Relaxed point defects in WO3 (P-1)

Each is one defect in a periodic cell, named by the atoms that it adds and removes. Nearby atoms may have rearranged, and its site needn't be the most stable one. Unless it was free, the lattice is the bulk crystal's, which may come from another functional.

One interstitial Mg atom (MgO48W16, charge +2), loosely relaxed in r2SCAN:
65
Lattice="7.2555 -7.5415 -0.0012 -7.4664 -7.5079 0.0279 7.2525 -0.1609 -7.7466" pbc="T T T"
O 9.2 -11.697 -7.721
O 4.961 -11.295 -7.702
O 5.695 -8.061 -7.689
O 8.654 -7.499 -7.72
O 1.355 -7.378 -7.651
O 5.125 -3.787 -7.684
Mg 7.386 -9.28 -7.461
O 7.086 -11.02 -6.211
O 9.219 -9.541 -6.099
W 12.652 -7.569 -6.082
O 3.466 -7.374 -6.085
O 10.819 -7.439 -6.097
W 9.141 -3.745 -6.068
O 5.527 -13.312 -5.986
W 9.059 -11.363 -6.004
O 1.912 -9.472 -6.009
W 5.26 -7.548 -5.985
O 5.63 -5.8 -6
O 7.256 -3.658 -6.04
O 7.195 -8.046 -5.601
O 8.77 -5.739 -5.558
W 5.446 -3.784 -5.554
O 5.164 -2.016 -5.605
O 3.437 -11.71 -5.521
W 5.291 -11.321 -5.534
O 5.001 -9.543 -5.541
O -0.213 -7.952 -5.513
W 1.551 -7.534 -5.506
W 8.982 -7.504 -5.503
O 1.356 -5.732 -5.514
O 3.548 -4.175 -5.529
O -2.293 -7.454 -3.887
O 5.143 -7.466 -3.926
O 1.443 -3.546 -3.911
O 5.593 -11.602 -3.83
O 1.392 -11.01 -3.844
O 1.9 -7.798 -3.791
O 9.299 -7.76 -3.803
O 5.669 -4.071 -3.84
W -1.943 -7.703 -2.189
W 5.448 -7.729 -2.189
O -0.145 -7.32 -2.194
O 7.223 -7.314 -2.167
W 1.753 -3.562 -2.172
O 3.586 -3.535 -2.237
O 1.863 -13.144 -2.094
W 1.661 -11.16 -2.124
O 3.489 -11.035 -2.143
O -1.759 -9.489 -2.11
O 5.613 -9.505 -2.147
O 1.997 -5.635 -2.083
O 1.512 -1.833 -1.761
W -2.047 -11.5 -1.66
O 3.525 -7.863 -1.672
W 1.779 -7.356 -1.728
O 5.093 -5.754 -1.736
O -2.213 -5.727 -1.682
O -0.067 -4.056 -1.659
O -0.207 -11.614 -1.636
O -3.811 -7.776 -1.572
W -5.59 -7.345 -1.627
W -1.905 -3.959 -1.647
O 1.25 -9.455 -1.489
O 5.644 -7.736 -0.045
O 2.057 -3.875 -0.04
